Relaxed point defects in Sr6Nb2O11 (P1)

Each is one defect in a periodic cell, named by the atoms that it adds and removes. Nearby atoms may have rearranged, and its site needn't be the most stable one. Unless it was free, the lattice is the bulk crystal's, which may come from another functional.

Te in place of one Nb atom (Nb11O66Sr36Te, charge +1), loosely relaxed in r2SCAN:
114
Lattice="-0.0371 -10.2997 0.1003 -8.9412 5.1522 0.0105 3.2375 -2.0101 -19.0383" pbc="T T T"
O 2.213 -8.111 -17.77
O -3.998 -3.768 -17.778
O 1.977 -3.765 -17.812
O -0.757 -2.961 -17.799
O -1.029 -8.922 -17.742
O -3.761 -8.111 -17.729
O -0.005 -5.759 -17.55
O -2.972 -0.611 -17.579
O -5.976 -5.757 -17.513
Sr 0.426 -0.667 -17.375
Sr -2.58 -5.815 -17.309
Sr -5.547 -0.664 -17.337
Nb 0.422 -4.081 -16.556
Nb -2.547 1.068 -16.585
Nb -5.551 -4.079 -16.517
Sr -5.536 2.828 -15.769
Sr 0.402 -7.473 -15.704
Sr -2.565 -2.321 -15.734
O 0.863 -2.446 -15.471
O -2.139 -7.595 -15.403
O -1.171 -4.409 -15.359
O -5.107 -2.445 -15.429
O -1.33 -0.01 -15.355
O -4.139 0.742 -15.385
O 1.798 -9.56 -15.329
O -4.335 -5.161 -15.289
O 1.639 -5.161 -15.327
Sr -5.417 -0.644 -13.852
Sr 0.557 -0.645 -13.896
Sr -2.45 -5.796 -13.834
O -6.077 -6.727 -13.269
O -0.102 -6.729 -13.305
Sr -5.567 -4.103 -13.278
Sr 0.407 -4.103 -13.318
O -3.067 -1.567 -13.333
Sr -2.56 1.047 -13.342
O -1.865 -3.991 -12.264
O -4.834 1.155 -12.278
O 1.103 -9.147 -12.221
Nb 0.855 -7.22 -11.755
O -6.079 -2.067 -11.765
Nb -2.112 -2.06 -11.785
O -0.11 -2.059 -11.816
Nb -5.124 -7.22 -11.72
O -3.114 -7.213 -11.744
O -1.876 -0.143 -11.255
O -4.856 -5.298 -11.213
O 1.1 -5.297 -11.246
Sr -2.584 -5.2 -10.29
Sr -5.565 -0.052 -10.27
O -6.08 2.621 -10.264
Sr 0.374 -10.347 -10.214
O -0.136 -7.68 -10.2
O -3.086 -2.555 -10.228
Sr -2.494 -8.636 -9.662
Sr -5.437 -3.515 -9.699
Sr 0.5 -3.513 -9.742
O -0.062 -1.687 -8.296
O -1.071 -4.861 -8.157
O -6.973 -4.818 -8.174
O -6.026 -1.698 -8.239
O -3.969 0.337 -8.25
O -3.044 -6.788 -8.146
O -6.818 0.989 -8.074
O -0.872 -9.309 -8.015
O -3.76 -4.185 -8.026
Sr -2.571 -1.841 -7.852
Sr -5.632 -7.052 -7.764
Sr 0.416 -7.079 -7.804
Nb 0.386 -10.456 -6.975
Te -2.585 -5.3 -6.997
Nb -5.544 -0.149 -7.028
Sr -5.599 -3.593 -6.185
Sr 0.458 -3.625 -6.203
Sr -2.597 -8.833 -6.14
O -7.305 3.802 -5.968
O -1.436 -6.453 -5.948
O -2.152 -3.771 -5.884
O -4.336 -1.35 -5.937
O -1.089 -0.663 -5.856
O -5.111 1.456 -5.866
O 0.797 -8.836 -5.807
O -4.054 -5.742 -5.83
O -7.055 -0.635 -5.803
Sr -5.531 -6.906 -4.273
Sr 0.413 -6.905 -4.3
Sr -2.541 -1.806 -4.336
O -5.914 -4.438 -3.8
O 0.006 -4.431 -3.834
Sr -5.417 -0.163 -3.782
O -2.912 0.68 -3.845
Sr 0.509 -10.464 -3.73
Sr -2.47 -5.306 -3.704
O -1.424 -7.342 -2.779
O -4.379 -2.198 -2.794
O -7.341 2.941 -2.849
Nb 0.041 -3.339 -2.28
O -6.931 -1.609 -2.284
O -0.946 -1.609 -2.308
Nb -2.968 -8.504 -2.209
O -3.958 -6.761 -2.24
Nb -5.936 -3.345 -2.247
O -4.702 1.058 -1.763
O -7.71 -4.093 -1.705
O -1.733 -4.092 -1.72
Sr -5.919 2.987 -0.786
O -2.031 -9.063 -0.672
Sr 0.014 -7.317 -0.726
O -5.006 -3.919 -0.706
Sr -2.952 -2.164 -0.749
O -7.964 1.242 -0.733
Sr -5.954 -0.335 -0.191
Sr 0.023 -0.335 -0.23
Sr -2.986 -5.487 -0.147

Te in place of one Nb atom (Nb11O66Sr36Te, charge -1), loosely relaxed in r2SCAN:
114
Lattice="-0.0371 -10.2997 0.1003 -8.9412 5.1522 0.0105 3.2375 -2.0101 -19.0383" pbc="T T T"
O -4.054 -3.715 -17.924
O 2.168 -8.085 -17.819
O 1.959 -3.727 -17.801
O -0.775 -2.933 -17.756
O -1.009 -8.931 -17.736
O -3.763 -8.102 -17.736
O -2.945 -0.599 -17.613
O -5.962 -5.743 -17.512
O -0.022 -5.727 -17.543
Sr 0.445 -0.668 -17.36
Sr -5.561 -0.643 -17.378
Sr -2.598 -5.765 -17.313
Nb -5.556 -4.026 -16.562
Nb -2.542 1.06 -16.586
Nb 0.405 -4.065 -16.51
Sr -2.653 -2.367 -15.751
Sr -5.489 2.791 -15.819
Sr 0.384 -7.462 -15.708
O -5.197 -2.334 -15.553
O -2.162 -7.578 -15.437
O -4.136 -4.814 -15.446
O 0.936 -2.447 -15.404
O -4.147 0.684 -15.45
O 1.835 -9.57 -15.33
O 1.599 -5.172 -15.328
O -1.164 -4.38 -15.324
O -1.333 -0.003 -15.325
Sr -5.489 -0.67 -13.872
Sr 0.538 -0.623 -13.891
Sr -2.601 -5.84 -13.795
O -5.049 -6.547 -13.594
O -0.119 -6.739 -13.306
Sr -5.482 -4.094 -13.271
Sr 0.343 -4.148 -13.269
O -3.173 -1.69 -13.346
Sr -2.709 1.073 -13.347
O -4.985 1.115 -12.419
O 1.101 -9.17 -12.233
O -1.91 -4.045 -12.193
Nb 0.846 -7.235 -11.759
O -6.097 -2.085 -11.79
Nb -2.182 -2.1 -11.786
O -0.174 -2.067 -11.83
O -3.241 -7.251 -11.73
Te -5.27 -7.233 -11.728
O -1.969 -0.159 -11.331
O 1.109 -5.318 -11.231
O -4.95 -5.277 -11.138
Sr -5.5 -0.082 -10.283
Sr 0.249 -10.31 -10.22
O -0.155 -7.704 -10.22
Sr -2.706 -5.268 -10.205
O -3.152 -2.531 -10.216
O -5.04 2.345 -9.981
Sr -2.676 -8.657 -9.662
Sr 0.457 -3.564 -9.713
Sr -5.518 -3.518 -9.678
O -0.101 -1.701 -8.311
O -7.005 -4.887 -8.198
O -1.013 -4.808 -8.204
O -6.133 -1.698 -8.212
O -3.94 0.169 -8.163
O -2.943 -6.883 -8.068
O -6.785 1.02 -8.095
O -0.881 -9.319 -8.034
O -3.856 -4.196 -8.026
Sr 0.3 -7.054 -7.796
Sr -2.592 -1.933 -7.785
Sr -5.523 -7.037 -7.719
Nb 0.364 -10.469 -6.992
Nb -5.572 -0.166 -7.033
Nb -2.577 -5.292 -6.948
Sr -2.582 -8.788 -6.162
Sr -5.605 -3.643 -6.196
Sr 0.418 -3.632 -6.217
O -4.436 -1.409 -5.867
O -1.116 -0.634 -5.85
O -5.102 1.453 -5.866
O -7.357 3.798 -5.929
O 0.798 -8.85 -5.825
O -1.383 -6.47 -5.814
O -2.117 -3.679 -5.797
O -7.093 -0.575 -5.778
O -4.098 -5.736 -5.72
Sr -5.565 -6.921 -4.253
Sr 0.429 -6.928 -4.303
Sr -2.577 -1.767 -4.319
Sr 0.48 -10.441 -3.75
O -5.946 -4.401 -3.779
O 0.057 -4.415 -3.794
Sr -5.443 -0.156 -3.811
O -2.923 0.72 -3.849
Sr -2.451 -5.295 -3.735
O -1.434 -7.333 -2.755
O -7.373 3.022 -2.788
O -4.396 -2.154 -2.715
Nb 0.032 -3.309 -2.268
O -6.944 -1.584 -2.277
O -0.983 -1.582 -2.295
Nb -2.983 -8.479 -2.212
O -3.964 -6.728 -2.227
Nb -5.956 -3.32 -2.23
O -4.743 1.107 -1.807
O -7.741 -4.059 -1.704
O -1.735 -4.069 -1.7
Sr -5.923 3.019 -0.782
O -2.074 -9.078 -0.664
Sr 0.001 -7.271 -0.749
O -5.037 -3.931 -0.689
Sr -2.953 -2.151 -0.714
O -7.959 1.266 -0.731
Sr -3.016 -5.464 -0.16
Sr -5.934 -0.306 -0.229
Sr 0.012 -0.309 -0.247

Te in place of one Nb atom (Nb11O66Sr36Te, atomic moments summing to 0.9 μB), loosely relaxed in r2SCAN:
114
Lattice="-0.0371 -10.2997 0.1003 -8.9412 5.1522 0.0105 3.2375 -2.0101 -19.0383" pbc="T T T"
O 2.212 -8.108 -17.768
O -3.993 -3.762 -17.768
O 1.98 -3.766 -17.809
O -0.758 -2.961 -17.8
O -1.026 -8.915 -17.742
O -3.764 -8.107 -17.728
O -0.002 -5.761 -17.55
O -2.971 -0.61 -17.575
O -5.976 -5.757 -17.511
Sr 0.425 -0.666 -17.375
Sr -2.578 -5.814 -17.307
Sr -5.547 -0.662 -17.333
Nb 0.42 -4.081 -16.558
Nb -2.547 1.071 -16.588
Nb -5.552 -4.078 -16.516
Sr -5.537 2.83 -15.773
Sr 0.399 -7.473 -15.71
Sr -2.569 -2.321 -15.739
O 0.862 -2.443 -15.478
O -2.141 -7.589 -15.409
O -1.176 -4.409 -15.367
O -5.111 -2.44 -15.434
O -1.328 -0.007 -15.36
O -4.142 0.746 -15.394
O 1.795 -9.559 -15.336
O -4.334 -5.159 -15.292
O 1.637 -5.16 -15.329
Sr 0.557 -0.645 -13.891
Sr -2.451 -5.795 -13.823
Sr -5.416 -0.638 -13.848
O -3.075 -1.573 -13.352
O -6.074 -6.732 -13.283
O -0.11 -6.737 -13.32
Sr -5.564 -4.098 -13.278
Sr 0.399 -4.101 -13.32
Sr -2.559 1.054 -13.349
O -1.869 -3.993 -12.269
O -4.821 1.155 -12.286
O 1.114 -9.15 -12.238
O -3.104 -7.208 -11.76
Nb 0.86 -7.219 -11.768
O -6.074 -2.066 -11.791
Nb -2.113 -2.059 -11.799
O -0.106 -2.064 -11.838
Nb -5.112 -7.211 -11.728
O 1.118 -5.295 -11.286
O -1.851 -0.137 -11.308
O -4.858 -5.289 -11.237
Sr -5.562 -0.051 -10.268
O -6.065 2.627 -10.281
Sr 0.374 -10.345 -10.21
O -0.116 -7.693 -10.217
Sr -2.591 -5.19 -10.245
O -3.099 -2.518 -10.249
Sr 0.522 -3.502 -9.753
Sr -2.498 -8.661 -9.668
Sr -5.467 -3.512 -9.699
O -0.937 -4.853 -8.289
O -6.063 -1.682 -8.259
O -0.076 -1.677 -8.302
O -3.966 0.286 -8.26
O -3.137 -6.854 -8.224
O -6.981 -4.835 -8.186
O -3.833 -4.127 -8.054
O -6.783 1.016 -8.088
O -0.865 -9.299 -8.025
Sr 0.382 -7.056 -7.795
Sr -5.63 -7.037 -7.759
Sr -2.58 -1.88 -7.824
Nb 0.378 -10.451 -6.971
Te -2.596 -5.307 -7.001
Nb -5.554 -0.15 -7.037
Sr -2.615 -8.815 -6.169
Sr -5.582 -3.602 -6.193
Sr 0.418 -3.647 -6.238
O -7.345 3.78 -5.953
O -1.41 -6.58 -5.856
O -4.363 -1.348 -5.921
O -5.122 1.449 -5.864
O 0.84 -8.856 -5.807
O -4.123 -5.743 -5.791
O -2.131 -3.675 -5.797
O -7.071 -0.633 -5.814
O -1.102 -0.61 -5.848
Sr -5.55 -6.917 -4.276
Sr 0.421 -6.937 -4.301
Sr -2.556 -1.762 -4.33
Sr -2.448 -5.312 -3.755
O -5.936 -4.424 -3.782
O 0.071 -4.447 -3.808
Sr -5.44 -0.153 -3.794
O -2.932 0.723 -3.846
Sr 0.508 -10.462 -3.737
O -4.393 -2.175 -2.765
O -7.349 2.971 -2.808
O -1.419 -7.331 -2.723
Nb 0.043 -3.34 -2.276
O -6.936 -1.604 -2.252
O -0.956 -1.606 -2.304
Nb -2.974 -8.486 -2.202
O -3.965 -6.748 -2.233
Nb -5.94 -3.339 -2.234
O -4.717 1.072 -1.759
O -7.717 -4.088 -1.687
O -1.735 -4.088 -1.73
Sr -2.948 -2.163 -0.756
Sr -5.919 3.001 -0.787
O -2.047 -9.08 -0.66
Sr 0.018 -7.316 -0.72
O -5.006 -3.928 -0.694
O -7.97 1.243 -0.718
Sr -2.983 -5.483 -0.165
Sr -5.954 -0.328 -0.197
Sr 0.016 -0.336 -0.238

Te in place of one Nb atom (Nb11O66Sr36Te, charge +1), relaxed in HSE06:
114
Lattice="-0.0371 -10.2997 0.1003 -8.9412 5.1522 0.0105 3.2375 -2.0101 -19.0383" pbc="T T T"
O 2.23 -8.113 -17.769
O -3.999 -3.77 -17.772
O 1.976 -3.767 -17.807
O -0.74 -2.962 -17.798
O -1.031 -8.924 -17.738
O -3.745 -8.113 -17.729
O -2.97 -0.6 -17.571
O -5.974 -5.746 -17.504
O -0.003 -5.747 -17.542
Sr 0.43 -0.661 -17.378
Sr -2.576 -5.811 -17.311
Sr -5.543 -0.659 -17.34
Nb 0.427 -4.073 -16.556
Nb -2.542 1.075 -16.586
Nb -5.545 -4.072 -16.518
Sr -5.532 2.836 -15.767
Sr 0.405 -7.464 -15.702
Sr -2.561 -2.313 -15.733
O 0.868 -2.445 -15.48
O -2.135 -7.595 -15.413
O -1.16 -4.395 -15.368
O -5.103 -2.445 -15.439
O -1.338 0.001 -15.359
O -4.128 0.756 -15.394
O 1.808 -9.545 -15.338
O -4.342 -5.149 -15.292
O 1.631 -5.149 -15.331
Sr -2.444 -5.788 -13.852
Sr -5.412 -0.636 -13.872
Sr 0.562 -0.637 -13.916
O -6.071 -6.727 -13.259
O -0.096 -6.729 -13.298
Sr -5.577 -4.101 -13.275
Sr 0.398 -4.103 -13.317
O -3.062 -1.569 -13.325
Sr -2.569 1.046 -13.339
O -1.873 -3.983 -12.268
O -4.844 1.165 -12.285
O 1.09 -9.136 -12.226
O -3.126 -7.212 -11.751
Nb 0.855 -7.216 -11.759
O -6.096 -2.062 -11.775
Nb -2.11 -2.06 -11.79
O -0.124 -2.054 -11.828
Nb -5.12 -7.218 -11.722
O -1.886 -0.153 -11.255
O -4.867 -5.302 -11.213
O 1.09 -5.301 -11.246
Sr -2.597 -5.196 -10.3
Sr -5.576 -0.048 -10.282
O -6.066 2.624 -10.275
Sr 0.363 -10.345 -10.225
O -0.13 -7.675 -10.213
O -3.078 -2.555 -10.241
Sr -2.49 -8.647 -9.657
Sr -5.44 -3.516 -9.694
Sr 0.512 -3.507 -9.74
O -0.064 -1.683 -8.293
O -1.08 -4.871 -8.158
O -6.987 -4.825 -8.169
O -6.028 -1.694 -8.235
O -3.986 0.33 -8.248
O -3.049 -6.791 -8.147
O -6.816 0.979 -8.071
O -0.869 -9.318 -8.012
O -3.762 -4.194 -8.026
Sr -2.578 -1.85 -7.858
Sr -5.64 -7.061 -7.766
Sr 0.412 -7.091 -7.808
Nb 0.382 -10.46 -6.974
Te -2.585 -5.307 -6.997
Nb -5.548 -0.154 -7.028
Sr -5.604 -3.6 -6.18
Sr 0.454 -3.631 -6.198
Sr -2.603 -8.843 -6.138
O -7.314 3.805 -5.971
O -1.44 -6.456 -5.946
O -2.154 -3.783 -5.884
O -4.344 -1.348 -5.94
O -1.083 -0.665 -5.859
O -5.113 1.442 -5.87
O 0.792 -8.852 -5.808
O -4.052 -5.745 -5.829
O -7.048 -0.632 -5.804
Sr -5.54 -6.91 -4.279
Sr 0.417 -6.905 -4.304
Sr -2.547 -1.796 -4.341
O -5.911 -4.435 -3.782
O 0.005 -4.426 -3.818
Sr -5.408 -0.169 -3.768
O -2.911 0.69 -3.831
Sr 0.515 -10.472 -3.717
Sr -2.46 -5.314 -3.692
O -1.423 -7.354 -2.777
O -4.379 -2.21 -2.79
O -7.345 2.927 -2.848
Nb 0.038 -3.338 -2.276
O -6.921 -1.623 -2.281
O -0.939 -1.621 -2.303
Nb -2.968 -8.5 -2.206
O -3.951 -6.773 -2.24
Nb -5.935 -3.345 -2.242
O -4.688 1.054 -1.754
O -7.697 -4.099 -1.698
O -1.722 -4.096 -1.711
Sr -2.948 -2.173 -0.75
Sr -5.916 2.979 -0.789
O -2.034 -9.054 -0.679
Sr 0.02 -7.325 -0.727
O -5.012 -3.914 -0.712
O -7.97 1.246 -0.741
Sr -5.952 -0.328 -0.171
Sr 0.025 -0.327 -0.209
Sr -2.984 -5.48 -0.129

Te in place of one Nb atom (Nb11O66Sr36Te, atomic moments summing to 0.9 μB), loosely relaxed in HSE06:
114
Lattice="-0.0371 -10.2997 0.1003 -8.9412 5.1522 0.0105 3.2375 -2.0101 -19.0383" pbc="T T T"
O 2.227 -8.112 -17.769
O -3.995 -3.762 -17.764
O 1.977 -3.767 -17.806
O -0.742 -2.965 -17.801
O -1.029 -8.914 -17.739
O -3.748 -8.112 -17.73
O -2.968 -0.596 -17.571
O -5.973 -5.742 -17.507
O 0.001 -5.747 -17.547
Sr 0.428 -0.663 -17.378
Sr -2.575 -5.81 -17.309
Sr -5.543 -0.66 -17.335
Nb 0.426 -4.074 -16.558
Nb -2.542 1.078 -16.587
Nb -5.546 -4.07 -16.516
Sr -5.533 2.841 -15.77
Sr 0.404 -7.462 -15.706
Sr -2.566 -2.31 -15.736
O 0.866 -2.444 -15.482
O -2.138 -7.591 -15.414
O -1.164 -4.395 -15.371
O -5.107 -2.441 -15.438
O -1.334 0.008 -15.36
O -4.13 0.759 -15.398
O 1.806 -9.546 -15.342
O -4.34 -5.143 -15.291
O 1.631 -5.146 -15.33
Sr -5.411 -0.633 -13.86
Sr 0.566 -0.638 -13.904
Sr -2.443 -5.788 -13.835
O -6.066 -6.735 -13.267
O -0.105 -6.741 -13.307
Sr -5.575 -4.097 -13.268
Sr 0.392 -4.104 -13.31
O -3.069 -1.577 -13.337
Sr -2.566 1.053 -13.337
O -1.878 -3.984 -12.267
O -4.829 1.163 -12.286
O 1.102 -9.141 -12.237
O -3.117 -7.206 -11.764
Nb 0.862 -7.217 -11.769
O -6.087 -2.063 -11.794
Nb -2.111 -2.06 -11.796
O -0.12 -2.061 -11.844
Nb -5.109 -7.212 -11.723
O 1.112 -5.303 -11.283
O -1.86 -0.147 -11.303
O -4.866 -5.297 -11.233
Sr -2.596 -5.19 -10.252
O -3.092 -2.517 -10.258
Sr -5.568 -0.05 -10.276
O -6.058 2.631 -10.289
Sr 0.364 -10.344 -10.216
O -0.11 -7.689 -10.229
Sr -2.495 -8.668 -9.662
Sr -5.469 -3.514 -9.691
Sr 0.525 -3.505 -9.745
O -0.951 -4.857 -8.289
O -6.061 -1.677 -8.254
O -0.079 -1.673 -8.3
O -3.981 0.284 -8.253
O -3.141 -6.852 -8.222
O -6.995 -4.842 -8.182
O -6.777 1.008 -8.087
O -0.859 -9.304 -8.023
O -3.831 -4.136 -8.049
Sr 0.38 -7.059 -7.802
Sr -5.64 -7.043 -7.764
Sr -2.585 -1.881 -7.83
Nb 0.375 -10.455 -6.973
Te -2.602 -5.317 -7.002
Nb -5.559 -0.154 -7.036
Sr -2.615 -8.823 -6.166
Sr 0.415 -3.651 -6.239
Sr -5.591 -3.607 -6.19
O -7.354 3.783 -5.957
O -1.42 -6.58 -5.857
O -4.372 -1.346 -5.923
O -1.096 -0.612 -5.852
O -5.12 1.437 -5.869
O 0.835 -8.872 -5.81
O -4.121 -5.744 -5.797
O -2.14 -3.692 -5.802
O -7.066 -0.63 -5.819
Sr -5.56 -6.92 -4.285
Sr 0.421 -6.938 -4.312
Sr -2.559 -1.762 -4.34
O -5.931 -4.42 -3.766
O 0.071 -4.442 -3.798
Sr -5.435 -0.156 -3.785
O -2.928 0.728 -3.833
Sr 0.515 -10.471 -3.729
Sr -2.441 -5.318 -3.747
O -4.396 -2.186 -2.767
O -7.353 2.957 -2.809
O -1.42 -7.344 -2.724
Nb 0.04 -3.34 -2.278
O -6.927 -1.616 -2.254
O -0.947 -1.617 -2.305
Nb -2.975 -8.485 -2.201
O -3.958 -6.761 -2.239
Nb -5.941 -3.336 -2.231
O -4.706 1.067 -1.756
O -7.704 -4.094 -1.685
O -1.725 -4.091 -1.728
Sr -2.946 -2.168 -0.764
Sr -5.915 2.993 -0.798
O -2.054 -9.076 -0.672
Sr 0.023 -7.323 -0.727
O -5.013 -3.924 -0.705
O -7.979 1.249 -0.731
Sr -2.982 -5.477 -0.154
Sr -5.954 -0.32 -0.183
Sr 0.016 -0.327 -0.223

Te in place of one Nb atom (Nb11O66Sr36Te, charge -1), relaxed in HSE06:
114
Lattice="-0.0371 -10.2997 0.1003 -8.9412 5.1522 0.0105 3.2375 -2.0101 -19.0383" pbc="T T T"
O 2.24 -8.107 -17.774
O 1.993 -3.76 -17.803
O -3.975 -3.748 -17.752
O -0.732 -2.965 -17.808
O -1.018 -8.905 -17.747
O -3.741 -8.108 -17.735
O 0.021 -5.746 -17.561
O -2.957 -0.594 -17.574
O -5.956 -5.734 -17.523
Sr 0.437 -0.659 -17.387
Sr -2.561 -5.807 -17.317
Sr -5.532 -0.656 -17.341
Nb 0.434 -4.074 -16.566
Nb -2.532 1.083 -16.596
Nb -5.536 -4.065 -16.515
Sr -5.524 2.841 -15.779
Sr 0.409 -7.465 -15.718
Sr -2.561 -2.309 -15.739
O 0.87 -2.44 -15.492
O 1.815 -9.55 -15.35
O -2.132 -7.582 -15.428
O -1.158 -4.4 -15.382
O -5.106 -2.433 -15.44
O -1.322 0.014 -15.368
O -4.12 0.762 -15.404
O -4.333 -5.144 -15.295
O 1.635 -5.146 -15.331
Sr 0.577 -0.641 -13.899
Sr -2.439 -5.791 -13.823
Sr -5.406 -0.623 -13.846
O -6.049 -6.753 -13.277
O -0.111 -6.764 -13.319
Sr -5.558 -4.1 -13.262
Sr 0.392 -4.1 -13.317
O -3.07 -1.576 -13.345
Sr -2.547 1.056 -13.335
O -1.874 -3.98 -12.277
O -4.796 1.154 -12.278
O 1.122 -9.155 -12.246
O -0.12 -2.053 -11.868
O -3.09 -7.21 -11.776
Nb 0.877 -7.224 -11.784
O -6.068 -2.082 -11.809
Nb -2.113 -2.06 -11.802
Nb -5.08 -7.209 -11.729
O -4.844 -5.298 -11.255
O 1.159 -5.309 -11.346
O -1.855 -0.144 -11.314
O -3.098 -2.5 -10.266
Sr -5.547 -0.068 -10.267
O -6.023 2.633 -10.301
Sr 0.353 -10.337 -10.204
O -0.086 -7.706 -10.249
Sr -2.548 -5.185 -10.209
Sr 0.563 -3.492 -9.775
Sr -5.487 -3.535 -9.69
Sr -2.514 -8.682 -9.644
O -0.782 -4.883 -8.493
O -3.232 -6.89 -8.261
O -6.082 -1.681 -8.269
O -0.1 -1.675 -8.298
O -7.006 -4.87 -8.197
O -3.974 0.232 -8.25
O -3.889 -4.122 -8.054
O -6.733 1.028 -8.105
O -0.853 -9.29 -8.029
Sr -5.664 -7.044 -7.762
Sr 0.34 -7.013 -7.812
Sr -2.597 -1.929 -7.788
Nb 0.364 -10.454 -6.972
Te -2.67 -5.358 -7.004
Nb -5.578 -0.159 -7.045
Sr 0.332 -3.675 -6.295
Sr -2.634 -8.832 -6.168
Sr -5.587 -3.598 -6.201
O -7.394 3.751 -5.95
O -4.413 -1.341 -5.898
O -7.111 -0.637 -5.855
O -1.112 -0.572 -5.85
O -5.141 1.421 -5.859
O 0.88 -8.906 -5.806
O -4.199 -5.757 -5.827
O -1.46 -6.733 -5.717
O -2.157 -3.607 -5.674
Sr 0.402 -6.982 -4.319
Sr -5.573 -6.941 -4.302
Sr -2.581 -1.727 -4.324
Sr 0.52 -10.485 -3.751
Sr -2.428 -5.316 -3.801
O 0.14 -4.468 -3.782
O -5.915 -4.41 -3.764
Sr -5.483 -0.145 -3.801
O -2.944 0.767 -3.832
O -7.349 2.971 -2.801
O -4.415 -2.149 -2.728
O -1.425 -7.323 -2.639
Nb 0.05 -3.347 -2.288
O -0.938 -1.613 -2.314
Nb -2.983 -8.474 -2.194
O -3.974 -6.752 -2.243
Nb -5.936 -3.336 -2.228
O -6.939 -1.624 -2.23
O -1.724 -4.078 -1.754
O -4.731 1.085 -1.763
O -7.702 -4.103 -1.69
Sr -2.932 -2.155 -0.777
O -2.045 1.173 -0.768
Sr -5.914 3.015 -0.813
Sr 0.038 -7.332 -0.72
O -5.008 -3.938 -0.705
O -7.98 1.252 -0.729
Sr -2.966 -5.475 -0.19
Sr -5.943 -0.315 -0.201
Sr 0.017 -0.331 -0.245

Se in place of one Nb atom (Nb11O66SeSr36, charge +1), loosely relaxed in r2SCAN:
114
Lattice="-0.0371 -10.2997 0.1003 -8.9412 5.1522 0.0105 3.2375 -2.0101 -19.0383" pbc="T T T"
O 2.213 -8.112 -17.776
O -4 -3.771 -17.783
O 1.976 -3.763 -17.815
O -0.759 -2.96 -17.798
O -1.03 -8.915 -17.742
O -3.762 -8.111 -17.729
O -0.005 -5.757 -17.552
O -2.972 -0.61 -17.583
O -5.976 -5.759 -17.509
Sr 0.426 -0.664 -17.38
Sr -2.579 -5.814 -17.304
Sr -5.547 -0.663 -17.342
Nb 0.422 -4.079 -16.555
Nb -2.548 1.069 -16.584
Nb -5.551 -4.079 -16.518
Sr -5.533 2.829 -15.764
Sr 0.398 -7.47 -15.705
Sr -2.566 -2.319 -15.734
O 0.866 -2.443 -15.472
O -2.145 -7.595 -15.395
O -1.169 -4.406 -15.353
O -5.106 -2.443 -15.434
O -1.332 -0.011 -15.354
O -4.139 0.737 -15.385
O 1.796 -9.556 -15.33
O -4.334 -5.156 -15.285
O 1.639 -5.159 -15.328
Sr -5.421 -0.65 -13.854
Sr 0.554 -0.644 -13.899
Sr -2.447 -5.79 -13.819
O -6.077 -6.719 -13.262
O -0.093 -6.716 -13.303
Sr -5.574 -4.104 -13.272
Sr 0.408 -4.099 -13.315
O -3.067 -1.579 -13.319
Sr -2.564 1.038 -13.332
O -4.845 1.156 -12.29
O 1.085 -9.141 -12.222
O -1.855 -3.998 -12.228
O -6.081 -2.075 -11.751
Nb -2.118 -2.068 -11.765
O -0.117 -2.047 -11.809
Nb -5.122 -7.221 -11.715
O -3.114 -7.22 -11.73
Nb 0.853 -7.214 -11.749
O -4.853 -5.3 -11.206
O 1.109 -5.291 -11.24
O -1.905 -0.148 -11.223
Sr -5.553 -0.056 -10.268
O -6.066 2.614 -10.253
Sr 0.358 -10.335 -10.213
O -0.148 -7.662 -10.196
Sr -2.58 -5.208 -10.228
O -3.093 -2.573 -10.204
Sr -5.425 -3.528 -9.684
Sr 0.506 -3.504 -9.743
Sr -2.496 -8.621 -9.641
O -0.073 -1.68 -8.306
O -6.966 -4.831 -8.179
O -6.014 -1.707 -8.23
O -3.97 0.356 -8.24
O -2.96 -6.75 -8.075
O -1.146 -4.842 -8.087
O -6.831 0.976 -8.075
O -0.861 -9.297 -8.011
O -3.724 -4.29 -7.994
Sr -5.596 -7.044 -7.759
Sr 0.384 -7.049 -7.798
Sr -2.569 -1.894 -7.837
Nb 0.392 -10.457 -6.979
Se -2.59 -5.307 -6.993
Nb -5.545 -0.147 -7.025
Sr -5.571 -3.617 -6.194
Sr 0.41 -3.638 -6.223
Sr -2.589 -8.794 -6.14
O -1.464 -6.359 -5.987
O -7.287 3.809 -5.98
O -3.984 -5.768 -5.895
O -2.232 -3.836 -5.939
O -4.345 -1.361 -5.934
O -1.08 -0.696 -5.863
O -5.094 1.457 -5.868
O 0.784 -8.832 -5.804
O -7.058 -0.611 -5.798
Sr -5.518 -6.899 -4.293
Sr 0.407 -6.886 -4.314
Sr -2.546 -1.818 -4.344
O -0.024 -4.411 -3.86
O -2.909 0.669 -3.85
Sr -2.479 -5.304 -3.757
O -5.883 -4.443 -3.808
Sr -5.416 -0.154 -3.782
Sr 0.514 -10.47 -3.738
O -7.333 2.928 -2.87
O -1.424 -7.347 -2.807
O -4.378 -2.187 -2.794
O -3.958 -6.766 -2.254
Nb -5.93 -3.344 -2.255
Nb 0.033 -3.336 -2.293
O -6.937 -1.613 -2.304
O -0.941 -1.603 -2.311
Nb -2.964 -8.504 -2.22
O -4.692 1.053 -1.756
O -7.7 -4.099 -1.714
O -1.741 -4.089 -1.739
Sr -2.952 -2.162 -0.752
Sr -5.92 2.983 -0.795
O -2.02 -9.046 -0.678
Sr 0.014 -7.319 -0.737
O -5.006 -3.908 -0.708
O -7.97 1.24 -0.746
Sr -2.987 -5.483 -0.16
Sr -5.957 -0.337 -0.193
Sr 0.026 -0.331 -0.227
